Relaxed structures: Ia-3 Y2O3(110) on Ia-3 Gd2O3(110)

1 cell of Y2O3(110) on 1 of Gd2O3(110), with [1-1-1] along [1-1-1]; the film is strained by +1.2% and +1.2% in the plane and −0.9% along its normal. The learned potential PET-MAD placed the film on the substrate, for up to three pairs of terminations. DFT then relaxed up to 6 Å on each side of the interface, with the rest of the substrate held and the rest of the film rigid, and the same atoms of each slab alone.

The interface (40 Gd, 120 O and 40 Y atoms), relaxed in r2SCAN+rVV10:
200
Lattice="9.281 0 0 -3.0936 8.7502 0 0 0 50.4" pbc="T T F"
O 5.227 0.868 7.353
Gd 1.771 5.185 7.425
O 5.501 8.121 7.393
O 3.972 5.198 7.471
Gd 4.447 2.975 7.62
O -0.416 5.6 7.583
Gd -1.784 7.336 7.624
O 2.098 3.131 7.697
Gd 7.387 1.198 7.775
O 6.569 3.303 7.759
Gd 4.451 6.703 8.972
O -0.764 8.646 8.952
O 2.084 6.516 9.094
O -0.491 2.303 9.245
Gd -1.507 4.33 9.209
Gd 1.518 8.736 9.273
O 6.686 6.398 9.38
O 6.862 0.111 9.618
Gd 1.705 2.024 9.553
O 4.056 2.179 9.62
O 6.68 3.291 11.016
O 4.108 5.671 10.994
Gd -1.333 7.495 10.975
O -0.475 5.331 11.105
Gd 7.919 1.392 11.182
Gd 1.743 5.739 11.191
O 2.074 3.516 11.253
O 0.834 7.917 11.338
O 0.865 0.794 11.354
Gd 4.456 3.443 11.412
O 3.95 8.743 12.702
Gd 7.54 4.512 12.784
O -2.355 6.801 12.796
O 3.833 1.873 12.927
Gd 1.547 2.188 13.021
Gd 4.641 6.563 13.021
O -0.739 2.502 13.116
O 2.355 6.324 13.246
O 5.331 4.383 13.341
Gd 1.741 8.613 13.259
Gd 7.928 0.957 14.678
O 2.238 3.554 14.75
O 1.01 0.875 14.844
O -0.856 5.189 14.763
Gd 4.447 3.007 14.916
Gd -1.741 7.382 14.916
O 0.489 7.807 14.988
O 5.699 1.107 15.082
O 5.177 7.485 15.069
Gd 1.353 5.606 15.153
O 5.448 4.3 16.491
O 8.271 2.14 16.585
Gd 1.353 2.325 16.573
O 2.605 6.7 16.716
Gd 4.641 0 16.81
Gd -1.547 4.375 16.81
O 3.582 2.05 16.905
Gd 4.835 6.426 17.048
O -2.083 6.61 17.035
O 0.739 4.45 17.13
Gd 4.835 3.144 18.467
O 0.489 7.643 18.539
O 5.699 0.943 18.633
O 1.01 1.265 18.552
Gd 7.928 1.368 18.705
Gd 1.741 5.743 18.705
O 5.177 7.875 18.776
O 7.043 3.562 18.858
O 3.95 5.196 18.871
Gd -1.741 7.794 18.942
O 0.862 4.366 20.276
Gd 4.443 0.137 20.357
O 3.831 2.422 20.368
O 6.925 6.246 20.501
Gd 1.547 2.186 20.593
Gd 4.64 6.563 20.595
O 2.356 6.878 20.689
O 8.545 1.953 20.82
Gd -1.348 4.237 20.832
O 2.234 0.007 20.915
Gd 1.745 5.329 22.25
O 5.328 0.815 22.334
O 5.33 7.933 22.317
O 4.104 5.25 22.415
Gd 4.445 3.005 22.488
Gd -1.744 7.377 22.487
O 2.086 3.106 22.638
O 6.675 3.43 22.553
O -0.487 5.479 22.648
Gd 7.535 1.234 22.724
Gd 4.445 6.707 24.139
O -0.732 8.657 24.066
O 2.084 6.513 24.157
O -0.49 2.325 24.293
Gd -1.548 4.377 24.372
Gd 1.55 8.748 24.383
O 6.678 6.431 24.477
Gd 1.745 2.039 24.611
O 4.099 2.235 24.608
O 6.932 0.091 24.694
Y -1.342 7.509 26.013
O 6.653 3.26 26.083
O 4.081 5.625 26.094
Y 7.937 1.377 26.24
O -0.476 5.323 26.184
O 2.087 3.509 26.328
Y 1.74 5.737 26.253
O 0.858 0.797 26.414
O 0.854 7.907 26.414
Y 4.433 3.423 26.482
O 3.971 8.732 27.771
Y 7.517 4.504 27.861
O -2.378 6.769 27.857
O 3.825 1.85 28.004
Y 1.544 2.178 28.095
Y 4.639 6.555 28.096
O -0.736 2.507 28.179
O 2.376 6.343 28.336
Y 1.761 8.605 28.332
O 5.307 4.377 28.414
Y 7.938 0.94 29.71
O 2.222 3.558 29.778
O -0.865 5.201 29.786
O 1.004 0.856 29.874
Y 4.431 2.982 29.945
Y -1.744 7.372 29.945
O 0.476 7.793 30.017
O 5.713 1.092 30.11
O 5.196 7.48 30.105
Y 1.337 5.607 30.18
O 5.451 4.273 31.481
O 8.282 2.161 31.56
Y 1.346 2.333 31.561
O 2.611 6.704 31.712
Y 7.731 4.368 31.796
Y 1.544 8.744 31.797
O 3.57 2.034 31.884
Y 4.835 6.402 32.033
O -2.1 6.575 32.034
O 0.728 4.463 32.112
Y 4.841 3.134 33.416
O 0.991 1.258 33.491
O 0.474 7.644 33.487
O 5.707 0.947 33.577
Y 7.928 1.365 33.651
Y 1.747 5.752 33.652
O 5.18 7.88 33.725
O 7.046 3.541 33.812
O 3.956 5.18 33.817
Y -1.752 7.793 33.887
O 0.874 4.361 35.189
Y 4.429 0.13 35.269
O 3.81 2.397 35.269
O 6.914 6.229 35.419
Y 1.545 2.179 35.506
Y 4.635 6.556 35.506
O 2.356 6.883 35.594
O 8.559 1.964 35.742
Y -1.34 4.231 35.741
O 2.213 0 35.822
Y 1.744 5.316 37.126
O 5.323 0.821 37.2
O 5.317 7.932 37.194
O 4.093 5.231 37.286
Y 4.44 2.997 37.361
O 6.664 3.414 37.435
Y -1.755 7.36 37.36
O 2.096 3.103 37.521
O -0.481 5.467 37.525
Y 7.527 1.231 37.596
O -0.75 8.658 38.886
O 2.092 6.529 38.97
Y 4.428 6.707 38.979
O -0.48 2.322 39.142
Y 7.723 4.357 39.205
Y 1.549 8.74 39.189
O 6.649 6.399 39.281
Y 1.751 2.006 39.413
O 6.918 0.101 39.54
O 4.085 2.196 39.463
Y -1.381 7.46 40.85
O 6.648 3.266 40.938
O 4.05 5.577 40.884
O -0.502 5.323 40.95
Y 1.712 5.707 41.082
Y 7.932 1.394 41.173
O 2.093 3.453 41.185
O 0.861 7.893 41.177
O 0.869 0.805 41.251
Y 4.43 3.329 41.462
Y 7.416 4.51 42.623
O 6.829 6.718 42.586
O 3.902 8.712 42.558
Y 1.524 2.143 42.768
Y 4.617 6.475 42.785
O 3.705 1.66 42.876
O -0.532 2.765 42.926
Y 1.842 8.531 42.959
O 2.328 6.406 43.091
O 5.306 4.433 43.158

The strained slab of Ia-3 Y2O3(110) alone (60 O and 40 Y atoms), relaxed in r2SCAN+rVV10:
100
Lattice="9.281 0 0 -3.0936 8.7502 0 0 0 30.24" pbc="T T F"
O 4.019 5.716 6.608
O 6.549 3.044 6.657
O -0.477 5.459 6.732
Y -1.204 7.539 6.694
O 0.769 0.71 6.845
Y 7.96 1.427 6.881
Y 1.774 5.75 6.879
O 2.172 3.644 7.02
Y 4.423 3.567 7.042
O 0.841 7.907 6.953
O 7.072 0.025 8.205
Y 7.535 4.506 8.232
O -2.352 6.794 8.353
O 3.851 1.877 8.5
Y 1.603 2.162 8.472
Y 4.647 6.595 8.534
O -0.71 2.499 8.632
Y 1.762 8.652 8.811
O 5.276 4.43 8.875
O 2.4 6.39 8.875
Y 7.963 0.943 10.228
O -0.881 5.177 10.24
O 2.218 3.549 10.264
O 1.003 0.854 10.357
Y 4.418 2.995 10.434
Y -1.739 7.373 10.448
O 0.469 7.805 10.496
O 5.73 1.104 10.6
O 5.191 7.504 10.59
Y 1.327 5.593 10.662
O 8.283 2.162 12.037
Y 1.347 2.334 12.038
O 5.452 4.274 11.958
O 2.612 6.705 12.189
Y 7.732 4.369 12.274
Y 1.545 8.745 12.275
O 3.57 2.035 12.362
Y 4.836 6.403 12.511
O -2.099 6.576 12.511
O 0.729 4.464 12.59
Y 4.842 3.135 13.893
O 0.991 1.259 13.969
O 0.475 7.645 13.964
O 5.707 0.948 14.055
Y 7.929 1.366 14.129
Y 1.747 5.753 14.13
O 5.181 7.881 14.202
O 7.047 3.542 14.289
O 3.957 5.181 14.294
Y -1.751 7.794 14.364
Y 4.43 0.131 15.747
O 3.811 2.398 15.747
O 0.875 4.362 15.667
O 6.915 6.23 15.897
Y 1.546 2.18 15.983
Y 4.636 6.557 15.984
O 2.357 6.883 16.072
O 8.56 1.964 16.219
Y -1.339 4.232 16.219
O 2.214 0.001 16.299
Y 1.745 5.317 17.603
O 5.324 0.822 17.678
O 5.318 7.933 17.672
Y 4.441 2.998 17.838
O 4.094 5.232 17.764
Y -1.754 7.361 17.837
O 6.665 3.415 17.912
O 2.097 3.103 17.998
O -0.48 5.468 18.002
Y 7.528 1.232 18.073
O 2.092 6.53 19.448
O -0.749 8.659 19.363
Y 4.429 6.708 19.457
O -0.479 2.323 19.62
Y 7.724 4.358 19.682
Y 1.55 8.741 19.667
O 6.65 6.4 19.758
Y 1.752 2.007 19.891
O 4.085 2.197 19.941
O 6.919 0.102 20.017
Y -1.38 7.461 21.327
O 6.649 3.267 21.416
O -0.501 5.324 21.428
O 4.051 5.579 21.361
Y 1.712 5.707 21.559
O 0.87 0.806 21.729
Y 7.932 1.395 21.651
O 2.094 3.454 21.663
O 0.862 7.894 21.654
Y 4.431 3.329 21.94
O 3.903 8.713 23.035
Y 7.417 4.511 23.1
O 6.83 6.719 23.063
Y 1.525 2.144 23.245
Y 4.618 6.476 23.262
O 3.706 1.661 23.353
O -0.531 2.766 23.404
Y 1.843 8.532 23.437
O 5.307 4.434 23.636
O 2.329 6.407 23.568

The interface (40 Gd, 120 O and 40 Y atoms), relaxed in r2SCAN+rVV10:
200
Lattice="9.281 0 0 -3.0936 8.7502 0 0 0 50.4" pbc="T T F"
O 3.855 2.333 7.418
O 0.876 4.303 7.353
Gd 4.344 0.209 7.552
O 6.716 5.975 7.584
O 2.48 7.079 7.632
Gd 1.564 2.264 7.727
Gd 4.66 6.597 7.742
O -0.645 2.017 7.924
Gd -1.237 4.229 7.888
O 2.286 0.023 7.953
Gd 1.751 5.41 9.046
O 5.322 0.85 9.334
O 4.087 5.288 9.323
Gd -1.749 7.345 9.336
O 5.312 7.934 9.26
Gd 4.469 3.035 9.427
O 2.132 3.162 9.627
O 6.683 3.417 9.558
O -0.466 5.474 9.571
Gd 7.563 1.28 9.658
O -0.739 8.64 10.971
O 2.097 6.539 11.05
Gd 4.433 6.73 11.096
O -0.471 2.337 11.228
Gd 4.632 0 11.321
Gd -1.538 4.38 11.31
O 6.663 6.421 11.37
Gd 1.75 2.035 11.535
O 4.095 2.215 11.544
O 6.93 0.077 11.628
Gd -1.353 7.519 12.91
O 6.676 3.268 12.981
O 4.104 5.64 12.994
Gd 7.928 1.368 13.147
O -0.489 5.319 13.075
Gd 1.741 5.743 13.147
O 2.084 3.5 13.219
O 0.856 0.821 13.313
O 0.856 7.937 13.3
Gd 4.447 3.418 13.385
O 3.95 8.743 14.722
Gd 7.54 4.512 14.804
O -2.355 6.801 14.817
O 3.833 1.873 14.947
Gd 1.547 2.188 15.042
Gd 4.641 6.563 15.042
O -0.739 2.502 15.136
O 2.355 6.324 15.267
Gd 1.741 8.613 15.279
O 5.331 4.383 15.361
Gd 7.928 0.957 16.698
O 2.238 3.554 16.77
O -0.856 5.189 16.783
O 1.01 0.875 16.864
Gd 4.447 3.007 16.936
Gd -1.741 7.382 16.936
O 0.489 7.807 17.008
O 5.699 1.107 17.102
O 5.177 7.485 17.089
Gd 1.353 5.606 17.174
O 5.448 4.3 18.511
O 8.271 2.14 18.606
Gd 1.353 2.325 18.593
O 2.605 6.7 18.736
Gd 4.641 0 18.831
Gd -1.547 4.375 18.831
O 3.582 2.05 18.925
O 0.739 4.45 19.15
Gd 4.835 6.426 19.068
O -2.083 6.61 19.055
Gd 4.838 3.143 20.482
O 5.699 0.945 20.65
O 1.006 1.267 20.567
O 0.486 7.646 20.554
Gd 7.929 1.37 20.721
Gd 1.743 5.748 20.72
O 5.177 7.876 20.794
O 7.046 3.559 20.873
O 3.951 5.195 20.886
Gd -1.744 7.797 20.959
O 0.863 4.368 22.295
Gd 4.441 0.138 22.376
O 3.833 2.426 22.388
O 6.925 6.245 22.515
Gd 1.549 2.188 22.612
Gd 4.639 6.56 22.613
O 2.355 6.877 22.702
O 8.545 1.954 22.836
Gd -1.346 4.236 22.85
O 2.232 0.008 22.924
Gd 1.746 5.33 24.267
O 5.32 7.93 24.337
O 5.322 0.816 24.356
O 4.105 5.256 24.445
Gd 4.446 3.007 24.509
Gd -1.747 7.374 24.496
O 6.68 3.437 24.581
Gd 7.534 1.24 24.74
O 2.089 3.102 24.663
O -0.489 5.473 24.673
O 2.099 6.556 26.141
Y 4.441 6.723 26.135
O -0.719 8.669 26.054
O -0.471 2.35 26.29
Y 4.644 0.005 26.378
Y -1.547 4.384 26.367
O 6.661 6.421 26.468
Y 1.75 2.038 26.607
O 4.085 2.207 26.614
O 6.922 0.092 26.697
O 6.658 3.282 28.049
Y -1.339 7.517 27.987
O -0.478 5.331 28.146
O 4.082 5.643 28.059
Y 7.943 1.394 28.221
Y 1.743 5.75 28.222
O 2.088 3.518 28.29
O 0.87 0.815 28.384
O 0.861 7.921 28.384
Y 4.434 3.435 28.455
Y 7.521 4.52 29.834
O -2.372 6.784 29.835
O 3.974 8.748 29.756
O 3.829 1.866 29.983
Y 1.549 2.193 30.071
Y 4.643 6.571 30.069
O -0.734 2.522 30.156
O 2.379 6.354 30.307
Y 1.762 8.618 30.307
O 5.31 4.392 30.385
Y 7.937 0.955 31.688
O 1.006 0.87 31.848
O 2.23 3.571 31.756
O -0.858 5.21 31.762
Y 4.439 2.998 31.922
Y -1.741 7.386 31.923
O 0.483 7.803 31.997
O 5.713 1.105 32.087
O 5.196 7.492 32.083
Y 1.347 5.62 32.158
O 8.288 2.175 33.539
Y 1.352 2.347 33.54
O 5.457 4.287 33.46
O 2.618 6.718 33.691
Y 4.644 0.008 33.777
Y -1.543 4.382 33.776
O 3.576 2.048 33.864
Y 4.842 6.416 34.013
O -2.094 6.589 34.013
O 0.735 4.477 34.092
Y 4.847 3.148 35.395
O 0.997 1.272 35.471
O 0.481 7.658 35.466
O 5.713 0.961 35.557
Y 7.934 1.379 35.631
Y 1.753 5.766 35.632
O 5.187 7.894 35.704
O 7.052 3.554 35.791
O 3.962 5.194 35.796
Y -1.746 7.807 35.866
Y 4.435 0.144 37.249
O 3.816 2.411 37.249
O 0.88 4.375 37.169
O 6.921 6.243 37.399
Y 1.551 2.193 37.485
Y 4.641 6.57 37.486
O 2.362 6.896 37.574
O 8.566 1.977 37.721
Y -1.333 4.245 37.721
O 2.22 0.014 37.801
Y 1.741 5.314 39.103
O 5.355 0.845 39.171
O 5.328 7.97 39.157
Y 4.447 3.016 39.314
O 4.114 5.242 39.261
Y -1.731 7.364 39.332
O 6.666 3.43 39.403
Y 7.526 1.269 39.534
O 2.088 3.092 39.521
O -0.481 5.473 39.494
O 2.137 6.585 40.89
O -0.671 8.65 40.892
Y 4.487 6.738 40.954
O -0.493 2.362 41.128
Y 4.675 0.026 41.237
Y 7.703 4.429 41.296
O 6.684 6.457 41.265
O 4.109 2.246 41.412
Y 1.741 2.058 41.538
O 6.957 0.117 41.555
O -0.376 5.457 42.749
Y -1.194 7.561 42.734
O 4.095 5.632 42.81
Y 7.978 1.424 42.886
O 6.612 3.16 42.925
Y 1.744 5.788 42.89
O 2.223 3.565 43.038
O 0.693 0.64 43.116
Y 4.424 3.579 43.078
O 0.968 7.894 43.159

The strained slab of Ia-3 Y2O3(110) alone (60 O and 40 Y atoms), relaxed in r2SCAN+rVV10:
100
Lattice="9.281 0 0 -3.0936 8.7502 0 0 0 30.24" pbc="T T F"
O -0.668 8.677 6.603
O 2.179 6.537 6.667
O -0.292 2.623 6.85
Y 4.348 6.775 6.812
O 6.526 6.242 6.903
Y 7.714 4.35 7.004
Y 1.483 8.711 6.982
O 6.925 0.022 7.223
Y 1.79 1.943 7.153
O 4.068 2.12 7.187
Y -1.417 7.484 8.309
O 6.666 3.29 8.512
Y 7.96 1.396 8.601
O -0.526 5.327 8.582
O 4.059 5.647 8.589
Y 1.728 5.716 8.684
O 0.873 0.802 8.828
O 2.103 3.501 8.815
Y 4.404 3.389 8.921
O 0.827 7.873 8.878
O 7.078 0.003 10.225
O -2.38 6.78 10.299
Y 7.502 4.522 10.351
O 3.824 1.847 10.48
Y 1.539 2.182 10.563
O -0.738 2.518 10.617
Y 4.638 6.572 10.579
O 2.369 6.347 10.792
Y 1.762 8.606 10.788
O 5.322 4.377 10.872
Y 7.934 0.952 12.168
O 2.227 3.568 12.236
O -0.861 5.207 12.242
O 1.003 0.867 12.329
Y 4.436 2.995 12.402
Y -1.744 7.383 12.403
O 0.48 7.8 12.477
O 5.71 1.103 12.567
Y 1.344 5.617 12.638
O 5.193 7.489 12.563
O 5.454 4.284 13.94
O 8.285 2.172 14.02
Y 1.349 2.344 14.02
O 2.615 6.715 14.171
Y 4.641 0.005 14.257
O 3.573 2.045 14.344
Y -1.546 4.379 14.256
Y 4.839 6.413 14.493
O -2.097 6.586 14.493
O 0.732 4.474 14.572
Y 4.844 3.145 15.875
O 0.478 7.655 15.946
O 5.71 0.958 16.037
O 0.994 1.269 15.951
Y 7.931 1.376 16.111
Y 1.75 5.763 16.112
O 5.184 7.891 16.185
O 7.049 3.551 16.272
O 3.959 5.191 16.276
Y -1.749 7.804 16.346
O 0.877 4.372 17.649
Y 4.432 0.141 17.729
O 3.813 2.408 17.729
O 6.918 6.24 17.879
Y 1.548 2.19 17.965
Y 4.638 6.567 17.966
O 2.359 6.893 18.054
O 8.563 1.974 18.201
Y -1.336 4.242 18.201
O 2.217 0.011 18.281
Y 1.738 5.311 19.583
O 5.325 7.967 19.637
O 5.352 0.842 19.651
O 4.111 5.239 19.741
Y 4.444 3.013 19.794
Y -1.734 7.361 19.812
O 6.663 3.427 19.883
Y 7.523 1.266 20.014
O 2.085 3.089 20.001
O -0.485 5.47 19.974
O 2.134 6.582 21.37
Y 4.484 6.735 21.434
O -0.674 8.647 21.372
O -0.496 2.359 21.608
Y 4.672 0.023 21.717
O 6.681 6.454 21.745
Y 7.7 4.426 21.776
O 4.106 2.243 21.892
O 6.954 0.114 22.035
Y 1.738 2.055 22.018
O -0.379 5.454 23.23
Y -1.197 7.558 23.214
O 4.092 5.629 23.29
Y 7.975 1.421 23.366
O 6.609 3.157 23.405
Y 1.741 5.785 23.37
O 2.22 3.562 23.518
O 0.69 0.637 23.596
Y 4.421 3.576 23.558
O 0.965 7.891 23.639

The interface (40 Gd, 120 O and 40 Y atoms), relaxed in r2SCAN+rVV10:
200
Lattice="9.281 0 0 -3.0936 8.7502 0 0 0 50.4" pbc="T T F"
O 5.227 0.868 7.424
Gd 1.771 5.185 7.496
O 3.972 5.198 7.542
O 5.501 8.121 7.463
Gd 4.447 2.975 7.691
O -0.416 5.6 7.654
Gd -1.784 7.336 7.694
Gd 7.387 1.198 7.846
O 2.098 3.131 7.768
O 6.569 3.303 7.83
Gd 4.451 6.703 9.043
O -0.764 8.646 9.023
O 2.084 6.516 9.165
O -0.491 2.303 9.316
Gd -1.507 4.33 9.28
Gd 1.518 8.736 9.344
O 6.686 6.398 9.451
Gd 1.705 2.024 9.624
O 6.862 0.111 9.689
O 4.056 2.179 9.691
Gd -1.333 7.495 11.046
O 6.68 3.291 11.087
O 4.108 5.671 11.065
O -0.475 5.331 11.176
Gd 7.919 1.392 11.253
O 2.074 3.516 11.324
Gd 1.743 5.739 11.262
O 0.865 0.794 11.425
O 0.834 7.917 11.409
Gd 4.456 3.443 11.483
O 3.95 8.743 12.773
Gd 7.54 4.512 12.855
O -2.355 6.801 12.867
O 3.833 1.873 12.998
Gd 1.547 2.188 13.092
Gd 4.641 6.563 13.092
O -0.739 2.502 13.187
O 2.355 6.324 13.317
Gd 1.741 8.613 13.33
O 5.331 4.383 13.412
Gd 7.928 0.957 14.749
O 2.238 3.554 14.821
O -0.856 5.189 14.834
O 1.01 0.875 14.915
Gd 4.447 3.007 14.987
Gd -1.741 7.382 14.987
O 5.177 7.485 15.14
O 0.489 7.807 15.059
O 5.699 1.107 15.153
Gd 1.353 5.606 15.224
Gd 1.353 2.325 16.644
O 5.448 4.3 16.562
O 8.271 2.14 16.656
O 2.605 6.7 16.787
Gd 4.641 0 16.881
Gd -1.547 4.375 16.881
O 3.582 2.05 16.976
Gd 4.835 6.426 17.119
O -2.083 6.61 17.106
O 0.739 4.45 17.201
Gd 4.835 3.144 18.538
O 1.01 1.265 18.622
O 0.489 7.643 18.61
O 5.699 0.943 18.704
Gd 7.928 1.368 18.776
Gd 1.741 5.743 18.776
O 5.177 7.875 18.847
O 7.043 3.562 18.929
O 3.95 5.196 18.942
Gd -1.741 7.794 19.013
O 0.862 4.374 20.344
Gd 4.439 0.132 20.434
O 3.806 2.405 20.408
O 6.937 6.253 20.582
Gd 1.531 2.191 20.666
Gd 4.65 6.573 20.667
O 2.356 6.884 20.756
O 8.54 1.948 20.874
Gd -1.352 4.238 20.896
O 2.233 0.013 21.04
Gd 1.726 5.339 22.314
O 5.327 0.805 22.424
O 5.369 7.901 22.387
Gd 4.428 3.023 22.492
O 4.064 5.255 22.461
O 6.66 3.433 22.598
Gd -1.719 7.359 22.608
O 2.018 3.112 22.711
O -0.486 5.481 22.699
Gd 7.557 1.207 22.777
Gd 4.453 6.618 24.218
O -0.511 2.315 24.293
O 2.026 6.483 24.33
Gd -1.522 4.341 24.411
O -0.654 8.502 24.358
Gd 4.73 0.079 24.494
O 3.988 2.251 24.483
Gd 1.66 1.873 24.643
O 6.648 6.371 24.561
O 3.907 8.72 24.669
O 6.731 3.27 26.074
O 4.078 5.346 26.108
Y 1.778 5.264 26.165
Y -1.548 7.461 26.231
O 0.494 0.637 26.329
O -0.452 5.345 26.273
Y 7.597 1.184 26.413
Y 4.572 3.102 26.422
O 2.166 3.096 26.489
O 5.174 0.923 26.59
Y 7.526 4.367 27.917
O -0.424 8.571 27.946
O 2.126 6.278 28.006
O 6.719 6.539 28.045
Y 1.333 1.707 28.133
Y 4.496 6.186 28.166
O 4.137 8.401 28.209
O 8.437 2.342 28.284
O 5.33 4.011 28.376
Y 1.802 8.492 28.406
O 2.243 3.154 29.645
Y -1.296 7.376 29.744
O -0.691 5.118 29.759
O 5.48 1.305 29.926
Y 7.755 0.965 29.975
Y 1.568 5.332 30.017
O 0.764 0.629 30.073
O 3.82 5.571 30.247
Y 4.444 3.299 30.259
O 0.9 7.509 30.328
Y 1.371 2.202 31.616
O -2.209 6.697 31.69
O 3.985 8.337 31.684
Y 4.869 0.159 31.85
O 8.302 2.288 31.777
O 5.731 4.104 31.925
Y -1.326 4.521 31.851
O 3.595 2.052 32.015
O 1.018 4.416 32.011
Y 4.868 6.288 32.086
O 0.757 7.621 33.389
Y 7.956 0.811 33.468
O 1.02 0.983 33.468
O 3.597 5.19 33.619
Y 4.664 3.15 33.705
Y -1.523 7.526 33.704
O 5.732 1.11 33.792
O -0.973 5.319 33.941
Y 1.372 5.492 33.941
O 5.479 7.43 34.02
Y 4.46 0.01 35.323
O 8.311 1.886 35.399
O 5.734 4.25 35.395
O 3.595 2.197 35.485
Y 1.374 1.779 35.559
O 1.027 4.013 35.633
Y 4.461 6.142 35.56
O 2.252 6.713 35.724
O -0.838 8.353 35.72
Y -1.321 4.101 35.794
O 5.334 7.533 37.097
O 5.492 0.746 37.177
Y 4.873 3.014 37.177
O -0.707 5.665 37.327
Y 7.757 0.964 37.413
Y 1.573 5.337 37.414
O 3.852 5.011 37.502
O 0.742 1.18 37.649
Y -1.733 7.662 37.649
O 7.088 3.144 37.729
Y 4.473 6.593 39.031
O 3.953 2.312 39.099
O 0.887 3.938 39.085
Y 4.861 0.141 39.242
O 2.1 6.666 39.189
Y -1.335 4.544 39.26
O -0.452 8.477 39.331
O 7.22 0.065 39.449
O 6.696 6.435 39.422
Y 1.782 1.889 39.462
O 6.886 3.258 40.82
O 4.077 5.323 40.818
Y 1.728 5.17 40.882
O 0.52 0.795 41.056
Y 4.633 3.132 41.165
O -0.469 5.451 41.193
Y -1.489 7.478 41.224
O 5.199 0.911 41.34
Y 7.567 1.1 41.466
O 2.351 3.041 41.483
Y 7.408 4.347 42.662
O 2.119 6.276 42.738
O 6.59 6.45 42.678
Y 1.33 1.733 42.814
Y 4.47 6.12 42.818
O -0.398 8.748 42.853
O -0.666 2.518 43.044
Y 1.79 8.328 43.006
O 3.991 8.342 42.966
O 5.247 4.013 43.087
